Relaxed structures from a DFT study of interstitial F at the coincidence interface of tetragonal MoSi2(110) with Si-terminated 3C-SiC(111)

They can include metastable forms and reference structures, such as a clean host or a free molecule. Learned potentials proposed many of the starting structures, and made any amorphous part.

A slab (C36FMo24Si84, net moment 7.6 μB), relaxed in r2SCAN with the first 30 atoms held:
145
Lattice="9.0347 0 0 4.4959 7.8367 0 0 0 34.61" pbc="T T F"
Si 11.976 5.209 14.015
Si 10.463 7.821 14.015
Si 9.02 0.008 14.079
Si 4.449 2.593 14.068
Si 10.499 2.619 14.06
Si 7.482 7.828 14.06
Si 7.46 2.6 14.18
Si 5.953 5.201 14.18
Si 8.967 5.21 14.155
C 2.943 1.721 14.632
C 11.991 6.961 14.568
C 5.921 1.676 14.744
C 4.386 4.327 14.744
C 7.457 4.336 14.736
C 10.523 4.35 14.737
C 8.995 6.988 14.737
C 9.022 1.736 14.808
C 5.981 6.987 14.808
Si 11.908 6.913 16.448
Si 2.877 1.683 16.521
Si 9.576 2.962 16.745
Si 7.32 6.857 16.745
Mo 5.128 0.347 16.794
Mo 0.604 0.366 16.828
Mo 2.838 4.3 16.794
Si 7.329 1.659 16.888
Si 5.136 2.991 16.867
Si 5.072 5.556 16.888
Si 9.637 5.598 16.912
Mo 7.377 4.289 16.978
F 13.488 7.829 4.912
Si 4.47 2.606 6.501
Si 7.473 2.606 6.513
Si 10.485 2.605 6.505
Si 5.965 5.211 6.511
Si 8.971 5.212 6.503
Si 11.987 5.21 6.517
Si 7.463 7.823 6.503
Si 10.47 7.829 6.518
Si 13.486 7.827 6.514
C 2.96 1.731 7.111
C 5.971 1.733 7.14
C 8.983 1.721 7.124
C 4.461 4.342 7.14
C 7.47 4.343 7.143
C 10.477 4.342 7.132
C 5.948 6.96 7.125
C 8.965 6.952 7.132
C 11.99 6.961 7.125
Si 2.959 1.73 9.011
Si 5.972 1.734 9.039
Si 8.982 1.733 9.028
Si 4.462 4.342 9.039
Si 7.467 4.341 9.041
Si 10.475 4.339 9.03
Si 5.959 6.953 9.028
Si 8.961 6.951 9.03
Si 11.979 6.955 9.029
C 4.46 0.86 9.648
C 2.951 3.465 9.648
C 10.47 6.081 9.647
C 1.459 0.861 9.65
C 7.482 0.86 9.663
C 5.968 3.473 9.686
C 8.97 3.47 9.675
C 4.455 6.086 9.663
C 7.459 6.078 9.676
Si 1.46 0.862 11.541
Si 4.463 0.858 11.536
Si 2.951 3.469 11.536
Si 10.466 6.078 11.538
Si 7.483 0.86 11.557
Si 5.969 3.474 11.591
Si 8.961 3.472 11.581
Si 4.456 6.087 11.557
Si 7.457 6.069 11.581
C 11.978 5.209 12.139
C 10.464 7.822 12.139
C 4.457 2.598 12.178
C 7.468 2.582 12.242
C 10.475 2.604 12.176
C 5.941 5.218 12.242
C 8.975 5.215 12.224
C 7.457 7.815 12.176
C 13.499 7.835 12.183
Si 1.711 1.007 18.997
Si 10.775 3.626 19.027
Si 8.494 7.565 19.027
Si 13.024 7.559 19.003
Si 6.229 0.985 19.063
Mo 3.977 2.319 19.076
Mo 8.502 2.322 19.105
Si 6.243 3.631 19.12
Si 3.941 4.936 19.063
Si 8.492 4.934 19.116
Mo 6.232 6.242 19.105
Mo 10.754 6.244 19.102
Mo 0.603 0.364 21.341
Mo 5.117 0.365 21.342
Si 2.864 1.673 21.313
Si 7.387 1.674 21.323
Si 5.091 2.963 21.324
Si 9.623 2.969 21.325
Mo 2.85 4.279 21.342
Si 5.115 5.597 21.323
Si 9.643 5.6 21.319
Si 7.351 6.891 21.325
Si 11.873 6.891 21.328
Mo 7.367 4.282 21.362
Si 1.724 1.012 23.586
Si 6.242 1.012 23.589
Mo 3.985 2.321 23.599
Mo 8.505 2.323 23.599
Si 6.246 3.631 23.597
Si 10.767 3.632 23.59
Si 3.973 4.931 23.588
Si 8.493 4.933 23.596
Mo 6.235 6.242 23.599
Mo 10.755 6.242 23.599
Si 8.497 7.551 23.59
Si 13.017 7.553 23.59
Mo 0.606 0.363 25.843
Mo 5.123 0.362 25.842
Mo 2.854 4.281 25.842
Mo 7.371 4.281 25.843
Si 2.877 1.677 25.874
Si 7.395 1.678 25.875
Si 5.099 2.964 25.875
Si 9.617 2.965 25.875
Si 5.125 5.596 25.875
Si 9.643 5.597 25.876
Si 7.348 6.884 25.875
Si 11.866 6.884 25.875
Mo 3.988 2.32 28.035
Mo 8.506 2.321 28.035
Mo 6.236 6.239 28.035
Mo 10.754 6.24 28.035
Si 1.706 0.999 28.109
Si 6.224 0.999 28.108
Si 6.271 3.643 28.109
Si 10.789 3.643 28.108
Si 3.954 4.917 28.109
Si 8.471 4.917 28.11
Si 8.519 7.561 28.108
Si 13.037 7.561 28.108

A slab (C36FMo24Si84, net moment 8.6 μB), relaxed in r2SCAN with the first 30 atoms held:
145
Lattice="9.0347 0 0 4.4959 7.8367 0 0 0 34.61" pbc="T T F"
Si 11.976 5.209 14.015
Si 10.463 7.821 14.015
Si 9.02 0.008 14.079
Si 4.449 2.593 14.068
Si 10.499 2.619 14.06
Si 7.482 7.828 14.06
Si 7.46 2.6 14.18
Si 5.953 5.201 14.18
Si 8.967 5.21 14.155
C 2.943 1.721 14.632
C 11.991 6.961 14.568
C 5.921 1.676 14.744
C 4.386 4.327 14.744
C 7.457 4.336 14.736
C 10.523 4.35 14.737
C 8.995 6.988 14.737
C 9.022 1.736 14.808
C 5.981 6.987 14.808
Si 11.908 6.913 16.448
Si 2.877 1.683 16.521
Si 9.576 2.962 16.745
Si 7.32 6.857 16.745
Mo 5.128 0.347 16.794
Mo 0.604 0.366 16.828
Mo 2.838 4.3 16.794
Si 7.329 1.659 16.888
Si 5.136 2.991 16.867
Si 5.072 5.556 16.888
Si 9.637 5.598 16.912
Mo 7.377 4.289 16.978
Si 4.469 2.605 6.505
Si 7.476 2.604 6.509
Si 10.484 2.603 6.497
Si 5.964 5.213 6.509
Si 8.971 5.212 6.506
Si 11.987 5.212 6.515
Si 7.46 7.823 6.497
Si 10.472 7.828 6.515
Si 13.486 7.827 6.512
C 2.959 1.73 7.111
C 5.972 1.733 7.138
C 8.983 1.732 7.132
C 4.46 4.343 7.138
C 7.469 4.342 7.14
C 10.478 4.34 7.128
C 5.958 6.954 7.132
C 8.965 6.953 7.128
C 11.98 6.955 7.132
Si 2.959 1.73 9.01
Si 5.972 1.734 9.038
Si 8.982 1.734 9.032
Si 4.462 4.342 9.038
Si 7.467 4.341 9.039
Si 10.474 4.338 9.028
Si 5.959 6.953 9.032
Si 8.961 6.951 9.028
Si 11.979 6.955 9.033
C 4.46 0.86 9.647
C 2.951 3.466 9.647
C 10.469 6.08 9.649
C 1.459 0.862 9.651
C 7.481 0.86 9.663
C 5.968 3.473 9.685
C 8.97 3.472 9.678
C 4.455 6.086 9.663
C 7.46 6.077 9.678
Si 1.461 0.863 11.542
Si 4.463 0.858 11.535
Si 2.951 3.469 11.535
Si 10.466 6.078 11.539
Si 7.483 0.861 11.558
Si 5.969 3.474 11.591
Si 8.961 3.473 11.582
Si 4.456 6.087 11.558
Si 7.458 6.069 11.582
C 11.978 5.209 12.14
C 10.464 7.822 12.14
C 4.457 2.598 12.178
C 7.468 2.582 12.243
C 10.475 2.604 12.176
C 5.942 5.217 12.242
C 8.975 5.215 12.227
C 7.457 7.815 12.176
C 13.499 7.835 12.183
Si 1.71 1.006 18.999
Si 10.774 3.626 19.028
Si 8.493 7.565 19.028
Si 13.023 7.558 19.005
Si 6.228 0.985 19.063
Mo 3.976 2.318 19.074
Mo 8.501 2.322 19.103
Si 6.241 3.631 19.12
Si 3.94 4.935 19.063
Si 8.492 4.934 19.117
Mo 6.231 6.242 19.103
Mo 10.753 6.243 19.101
Mo 0.601 0.363 21.341
Mo 5.115 0.364 21.339
Si 2.861 1.672 21.316
Si 7.385 1.673 21.323
Si 5.088 2.962 21.324
Si 9.621 2.966 21.325
Mo 2.848 4.278 21.339
Si 5.113 5.595 21.323
Si 9.643 5.6 21.32
Si 7.348 6.891 21.325
Si 11.872 6.891 21.329
Mo 7.365 4.281 21.359
Si 1.716 1.008 23.607
Si 6.241 1.011 23.59
Mo 3.981 2.32 23.595
Mo 8.499 2.323 23.595
Si 6.242 3.629 23.592
Si 10.763 3.631 23.586
Si 3.97 4.931 23.59
Si 8.492 4.932 23.592
Mo 6.232 6.238 23.595
Mo 10.754 6.242 23.599
Si 8.493 7.55 23.586
Si 13.013 7.551 23.594
Mo 0.609 0.366 25.841
Mo 5.12 0.364 25.835
Mo 2.852 4.281 25.835
Mo 7.369 4.282 25.83
Si 2.87 1.676 25.881
Si 7.401 1.671 25.873
Si 5.096 2.965 25.864
Si 9.614 2.965 25.871
Si 5.12 5.609 25.873
Si 9.634 5.593 25.871
Si 7.344 6.885 25.871
Si 11.87 6.889 25.903
Mo 3.992 2.325 28.04
Mo 8.496 2.335 28.035
Mo 6.241 6.228 28.035
Mo 10.726 6.226 28.033
Si 1.672 0.982 28.116
Si 6.249 0.982 28.069
Si 6.258 3.639 28.076
Si 10.792 3.633 28.087
Si 8.461 4.914 28.099
Si 3.95 4.951 28.069
Si 8.51 7.573 28.087
Si 13.019 7.554 28.455
F 12.884 7.476 30.103

A slab (C36FMo24Si84, net moment 8.6 μB), relaxed in r2SCAN with the first 30 atoms held:
145
Lattice="9.0347 0 0 4.4959 7.8367 0 0 0 34.61" pbc="T T F"
Si 11.976 5.209 14.015
Si 10.463 7.821 14.015
Si 9.02 0.008 14.079
Si 4.449 2.593 14.068
Si 10.499 2.619 14.06
Si 7.482 7.828 14.06
Si 7.46 2.6 14.18
Si 5.953 5.201 14.18
Si 8.967 5.21 14.155
C 2.943 1.721 14.632
C 11.991 6.961 14.568
C 5.921 1.676 14.744
C 4.386 4.327 14.744
C 7.457 4.336 14.736
C 10.523 4.35 14.737
C 8.995 6.988 14.737
C 9.022 1.736 14.808
C 5.981 6.987 14.808
Si 11.908 6.913 16.448
Si 2.877 1.683 16.521
Si 9.576 2.962 16.745
Si 7.32 6.857 16.745
Mo 5.128 0.347 16.794
Mo 0.604 0.366 16.828
Mo 2.838 4.3 16.794
Si 7.329 1.659 16.888
Si 5.136 2.991 16.867
Si 5.072 5.556 16.888
Si 9.637 5.598 16.912
Mo 7.377 4.289 16.978
Si 4.469 2.605 6.506
Si 7.476 2.604 6.509
Si 10.484 2.603 6.497
Si 5.964 5.213 6.509
Si 8.971 5.212 6.506
Si 11.987 5.212 6.515
Si 7.46 7.823 6.497
Si 10.472 7.828 6.515
Si 13.486 7.827 6.512
C 2.959 1.73 7.111
C 5.972 1.733 7.138
C 8.983 1.733 7.132
C 4.46 4.343 7.138
C 7.469 4.342 7.14
C 10.478 4.34 7.129
C 5.958 6.954 7.132
C 8.965 6.954 7.129
C 11.98 6.955 7.132
Si 2.959 1.73 9.01
Si 5.972 1.734 9.038
Si 8.982 1.734 9.032
Si 4.462 4.343 9.038
Si 7.467 4.341 9.04
Si 10.474 4.339 9.028
Si 5.959 6.953 9.032
Si 8.961 6.951 9.028
Si 11.979 6.955 9.033
C 4.46 0.86 9.647
C 2.951 3.466 9.647
C 10.469 6.08 9.649
C 1.459 0.862 9.651
C 7.481 0.861 9.663
C 5.968 3.473 9.685
C 8.97 3.472 9.678
C 4.455 6.086 9.663
C 7.46 6.077 9.678
Si 1.461 0.863 11.542
Si 4.463 0.858 11.535
Si 2.951 3.469 11.535
Si 10.466 6.078 11.539
Si 7.483 0.861 11.558
Si 5.969 3.474 11.591
Si 8.961 3.473 11.582
Si 4.456 6.087 11.558
Si 7.458 6.069 11.582
C 11.978 5.209 12.14
C 10.464 7.822 12.14
C 4.457 2.598 12.178
C 7.468 2.582 12.243
C 10.475 2.604 12.176
C 5.942 5.217 12.243
C 8.975 5.215 12.227
C 7.457 7.815 12.176
C 13.499 7.835 12.183
Si 1.711 1.007 18.998
Si 10.775 3.626 19.027
Si 8.493 7.565 19.027
Si 13.023 7.558 19.004
Si 6.228 0.985 19.063
Mo 3.977 2.319 19.074
Mo 8.501 2.322 19.103
Si 6.242 3.631 19.121
Si 3.94 4.936 19.064
Si 8.492 4.934 19.118
Mo 6.231 6.242 19.103
Mo 10.753 6.243 19.102
Mo 0.602 0.363 21.338
Mo 5.116 0.364 21.339
Si 2.864 1.673 21.313
Si 7.386 1.674 21.323
Si 5.092 2.963 21.326
Si 9.621 2.968 21.326
Mo 2.849 4.278 21.339
Si 5.115 5.595 21.323
Si 9.641 5.598 21.321
Si 7.35 6.89 21.326
Si 11.87 6.889 21.329
Mo 7.367 4.281 21.362
Si 1.723 1.011 23.581
Si 6.24 1.011 23.584
Mo 3.984 2.32 23.595
Mo 8.504 2.319 23.595
Si 6.249 3.633 23.618
Si 10.763 3.631 23.592
Si 3.971 4.929 23.584
Si 8.491 4.931 23.6
Mo 6.232 6.242 23.595
Mo 10.749 6.239 23.6
Si 8.494 7.548 23.592
Si 13.013 7.55 23.586
Mo 0.6 0.36 25.829
Mo 5.117 0.361 25.835
Mo 2.849 4.278 25.835
Mo 7.36 4.275 25.841
Si 2.871 1.675 25.864
Si 7.39 1.676 25.872
Si 5.098 2.964 25.882
Si 9.603 2.97 25.873
Si 5.121 5.594 25.872
Si 9.631 5.59 25.906
Si 7.345 6.87 25.873
Si 11.867 6.885 25.87
Mo 3.978 2.315 28.04
Mo 8.509 2.306 28.035
Mo 6.225 6.25 28.035
Mo 10.774 6.252 28.034
Si 1.711 1.003 28.076
Si 6.213 1.008 28.087
Si 6.299 3.66 28.116
Si 10.756 3.659 28.07
Si 3.956 4.904 28.087
Si 8.516 7.526 28.07
Si 13.039 7.563 28.098
Si 8.481 4.923 28.463
F 8.621 5.004 30.11
